Relaxed structures: P4/mmm FePt(001) on F-43m TiPtGe(100)

5 cells of FePt(001) on 2 of TiPtGe(100), with [2-10] along [001]; the film is strained by −2.6% and −2.6% in the plane and +2.9% along its normal. The learned potential PET-MAD placed the film on the substrate, for up to three pairs of terminations. DFT then relaxed up to 6 Å on each side of the interface, with the rest of the substrate held and the rest of the film rigid, and the same atoms of each slab alone.

The interface (20 Fe, 16 Ge, 36 Pt and 16 Ti atoms), relaxed in r2SCAN+rVV10:
88
Lattice="4.1981 4.1981 0 -4.1981 4.1981 0 0 0 51.2" pbc="T T F"
Pt -0.006 6.287 6.864
Ge 0 0.117 7.868
Ge -0.003 4.064 7.865
Ti -1.907 2.098 7.96
Ti 1.903 2.098 7.957
Pt -2.099 4.195 9.432
Pt 2.097 4.194 9.429
Ti 0 0.006 10.873
Ti 0 4.192 10.874
Ge -2.097 6.294 10.902
Ge 2.1 6.293 10.902
Pt 0 2.099 12.363
Pt 0 6.297 12.363
Ge 0 0 13.847
Ti -2.099 2.099 13.847
Ti 2.099 2.099 13.847
Ge 0 4.198 13.847
Pt -2.099 4.198 15.331
Pt 2.099 4.198 15.331
Ti 0 0 16.816
Ge -2.099 2.099 16.816
Ge 2.099 2.099 16.816
Ti 0 4.198 16.816
Pt 0 2.099 18.3
Pt 0 6.297 18.3
Ge 0 0 19.784
Ti -2.099 2.099 19.784
Ti 2.099 2.099 19.784
Ge 0 4.198 19.784
Pt -2.099 4.198 21.268
Pt 2.099 4.198 21.268
Ti 0 0 22.753
Ge -2.099 2.099 22.753
Ge 2.099 2.099 22.753
Ti 0 4.198 22.753
Pt 0 2.099 24.237
Pt 0 6.297 24.237
Ti -2.099 2.098 25.684
Ti 2.099 2.1 25.738
Ge -0.001 4.198 25.694
Ge 0.001 0 25.78
Pt -2.038 4.144 27.134
Pt 2.037 4.251 27.133
Ti -0.667 1.668 28.848
Ti 0.688 6.744 28.865
Pt 0.003 4.207 29.063
Ge 2.433 3.432 29.407
Ge -2.418 4.992 29.402
Fe 0.008 0.014 31.019
Fe 0.785 2.51 31.045
Fe -1.67 3.293 31.034
Fe 1.684 5.13 31.032
Fe -0.772 5.912 31.047
Pt -0.831 1.689 32.94
Pt 2.522 3.373 32.917
Pt 0.007 4.211 32.904
Pt -2.508 5.05 32.918
Pt 0.845 6.734 32.94
Fe 0.007 0.013 34.844
Fe 0.849 2.536 34.838
Fe -1.665 3.378 34.843
Fe 1.68 5.045 34.844
Fe -0.834 5.887 34.837
Pt -0.832 1.693 36.751
Pt 2.526 3.372 36.751
Pt 0.008 4.212 36.751
Pt -2.511 5.051 36.751
Pt 0.847 6.73 36.751
Fe 0.008 0.013 38.66
Fe 0.847 2.532 38.66
Fe -1.672 3.372 38.66
Fe 1.687 5.051 38.66
Fe -0.832 5.891 38.66
Pt -0.832 1.693 40.568
Pt 2.526 3.372 40.568
Pt 0.008 4.212 40.568
Pt -2.511 5.051 40.568
Pt 0.847 6.73 40.568
Fe 0.008 0.013 42.477
Fe 0.847 2.532 42.477
Fe -1.672 3.372 42.477
Fe 1.687 5.051 42.477
Fe -0.832 5.891 42.477
Pt -0.832 1.693 44.385
Pt 2.526 3.372 44.385
Pt 0.008 4.212 44.385
Pt -2.511 5.051 44.385
Pt 0.847 6.73 44.385

The slab of F-43m TiPtGe(100) alone (16 Ge, 16 Pt and 16 Ti atoms), relaxed in r2SCAN+rVV10:
48
Lattice="4.1981 4.1981 0 -4.1981 4.1981 0 0 0 36" pbc="T T F"
Pt -0.006 6.287 6.568
Ge 0 0.117 7.572
Ge -0.003 4.064 7.568
Ti -1.907 2.098 7.663
Ti 1.903 2.098 7.66
Pt -2.099 4.195 9.135
Pt 2.097 4.194 9.132
Ti 0 0.006 10.576
Ti 0 4.192 10.577
Ge -2.097 6.294 10.605
Ge 2.1 6.293 10.605
Pt 0 2.099 12.066
Pt 0 6.297 12.066
Ge 0 0 13.55
Ti -2.099 2.099 13.55
Ti 2.099 2.099 13.55
Ge 0 4.198 13.55
Pt -2.099 4.198 15.034
Pt 2.099 4.198 15.034
Ti 0 0 16.519
Ge -2.099 2.099 16.519
Ge 2.099 2.099 16.519
Ti 0 4.198 16.519
Pt 0 2.099 18.003
Pt 0 6.297 18.003
Ge 0 0 19.487
Ti -2.099 2.099 19.487
Ti 2.099 2.099 19.487
Ge 0 4.198 19.487
Pt -2.099 4.198 20.971
Pt 2.099 4.198 20.971
Ti 0 0 22.456
Ge -2.099 2.099 22.456
Ge 2.099 2.099 22.456
Ti 0 4.198 22.456
Pt 0 2.099 23.94
Pt 0 6.297 23.94
Ge 0 4.201 25.412
Ti -2.095 6.297 25.423
Ti 2.095 6.297 25.423
Ge 0 8.393 25.412
Pt -2.099 4.198 26.87
Pt 2.099 4.198 26.87
Ti 0 4.365 28.353
Ti 0 8.23 28.353
Ge -1.961 6.297 28.454
Ge 1.962 6.297 28.453
Pt 0 2.099 29.503

The strained slab of P4/mmm FePt(001) alone (20 Fe and 20 Pt atoms), relaxed in r2SCAN+rVV10:
40
Lattice="4.1981 4.1981 0 -4.1981 4.1981 0 0 0 26.88" pbc="T T F"
Fe 0.017 0.019 6.771
Fe 0.856 2.538 6.771
Fe -1.663 3.377 6.771
Fe 1.696 5.057 6.771
Fe -0.823 5.896 6.771
Pt -0.823 1.698 8.654
Pt 2.535 3.377 8.654
Pt 0.016 4.217 8.654
Pt -2.503 5.057 8.654
Pt 0.856 6.736 8.654
Fe 0.016 0.019 10.579
Fe 0.856 2.538 10.579
Fe -1.663 3.377 10.579
Fe 1.696 5.057 10.579
Fe -0.823 5.896 10.579
Pt -0.823 1.698 12.486
Pt 2.535 3.377 12.486
Pt 0.016 4.217 12.486
Pt -2.502 5.057 12.486
Pt 0.856 6.736 12.486
Fe 0.016 0.019 14.394
Fe 0.856 2.538 14.394
Fe -1.663 3.377 14.394
Fe 1.696 5.057 14.394
Fe -0.823 5.896 14.394
Pt -0.823 1.698 16.303
Pt 2.535 3.377 16.303
Pt 0.016 4.217 16.303
Pt -2.502 5.057 16.303
Pt 0.856 6.736 16.303
Fe 0.016 0.019 18.211
Fe 0.856 2.538 18.211
Fe -1.663 3.377 18.211
Fe 1.696 5.057 18.211
Fe -0.823 5.896 18.211
Pt -0.823 1.698 20.12
Pt 2.535 3.377 20.12
Pt 0.016 4.217 20.12
Pt -2.502 5.057 20.12
Pt 0.856 6.736 20.12

The interface (20 Fe, 16 Ge, 36 Pt and 16 Ti atoms), relaxed in r2SCAN+rVV10:
88
Lattice="4.1981 4.1981 0 -4.1981 4.1981 0 0 0 51.2" pbc="T T F"
Pt -0.006 6.287 6.789
Ge 0 0.117 7.793
Ge -0.003 4.064 7.79
Ti -1.907 2.098 7.885
Ti 1.903 2.098 7.881
Pt -2.099 4.195 9.356
Pt 2.097 4.194 9.354
Ti 0 0.006 10.798
Ti 0 4.192 10.798
Ge -2.097 6.294 10.826
Ge 2.1 6.293 10.827
Pt 0 2.099 12.288
Pt 0 6.297 12.288
Ge 0 0 13.772
Ti -2.099 2.099 13.772
Ti 2.099 2.099 13.772
Ge 0 4.198 13.772
Pt -2.099 4.198 15.256
Pt 2.099 4.198 15.256
Ti 0 0 16.74
Ge -2.099 2.099 16.74
Ge 2.099 2.099 16.74
Ti 0 4.198 16.74
Pt 0 2.099 18.225
Pt 0 6.297 18.225
Ge 0 0 19.709
Ti -2.099 2.099 19.709
Ti 2.099 2.099 19.709
Ge 0 4.198 19.709
Pt -2.099 4.198 21.193
Pt 2.099 4.198 21.193
Ti 0 0 22.677
Ge -2.099 2.099 22.677
Ge 2.099 2.099 22.677
Ti 0 4.198 22.677
Pt 0 2.099 24.161
Pt 0 6.297 24.161
Ti -2.079 2.106 25.646
Ti 2.079 2.095 25.646
Ge 0.003 4.224 25.665
Ge -0.005 8.371 25.663
Pt -2.1 4.2 27.107
Pt 2.098 4.2 27.098
Pt -0.003 2.094 27.918
Ge -1.905 6.334 28.643
Ge 1.899 6.264 28.644
Ti -0.063 4.513 29.034
Ti 0.058 8.08 29.034
Pt -2.1 4.194 30.951
Pt 1.27 5.868 31.003
Pt -1.272 6.718 31.002
Pt -0.418 0.856 31.142
Pt 0.416 3.335 31.139
Fe 2.098 4.194 32.945
Fe -0.405 5.057 32.925
Fe 0.403 7.53 32.925
Fe 1.319 1.616 32.961
Fe -1.321 2.576 32.961
Pt -0.421 0.839 34.826
Pt 0.419 3.353 34.827
Pt -2.1 4.195 34.861
Pt 1.257 5.873 34.852
Pt -1.259 6.714 34.852
Fe 1.258 1.676 36.751
Fe -1.261 2.516 36.751
Fe 2.098 4.195 36.751
Fe -0.421 5.035 36.751
Fe 0.419 7.553 36.751
Pt -0.421 0.836 38.66
Pt 0.419 3.355 38.66
Pt -2.1 4.195 38.66
Pt 1.258 5.874 38.66
Pt -1.261 6.714 38.66
Fe 1.258 1.676 40.568
Fe -1.261 2.516 40.568
Fe 2.098 4.195 40.568
Fe -0.421 5.035 40.568
Fe 0.419 7.553 40.568
Pt -0.421 0.836 42.477
Pt 0.419 3.355 42.477
Pt -2.1 4.195 42.477
Pt 1.258 5.874 42.477
Pt -1.261 6.714 42.477
Fe 1.258 1.676 44.385
Fe -1.261 2.516 44.385
Fe 2.098 4.195 44.385
Fe -0.421 5.035 44.385
Fe 0.419 7.553 44.385

The strained slab of P4/mmm FePt(001) alone (20 Fe and 20 Pt atoms), relaxed in r2SCAN+rVV10:
40
Lattice="4.1981 4.1981 0 -4.1981 4.1981 0 0 0 26.88" pbc="T T F"
Pt -0.421 0.839 6.825
Pt 0.419 3.358 6.825
Pt -2.1 4.197 6.825
Pt 1.258 5.877 6.825
Pt -1.261 6.716 6.825
Fe 1.258 1.679 8.652
Fe -1.26 2.518 8.652
Fe 2.098 4.197 8.652
Fe -0.421 5.037 8.652
Fe 0.419 7.556 8.652
Pt -0.421 0.839 10.581
Pt 0.419 3.358 10.581
Pt -2.1 4.197 10.581
Pt 1.258 5.877 10.581
Pt -1.26 6.716 10.581
Fe 1.258 1.678 12.486
Fe -1.26 2.518 12.486
Fe 2.098 4.197 12.486
Fe -0.421 5.037 12.486
Fe 0.419 7.556 12.486
Pt -0.421 0.839 14.394
Pt 0.419 3.358 14.394
Pt -2.1 4.197 14.394
Pt 1.259 5.876 14.394
Pt -1.26 6.716 14.394
Fe 1.258 1.678 16.303
Fe -1.26 2.518 16.303
Fe 2.098 4.197 16.303
Fe -0.421 5.037 16.303
Fe 0.419 7.556 16.303
Pt -0.421 0.839 18.211
Pt 0.419 3.358 18.211
Pt -2.1 4.197 18.211
Pt 1.259 5.876 18.211
Pt -1.26 6.716 18.211
Fe 1.258 1.678 20.12
Fe -1.26 2.518 20.12
Fe 2.098 4.197 20.12
Fe -0.421 5.037 20.12
Fe 0.419 7.556 20.12
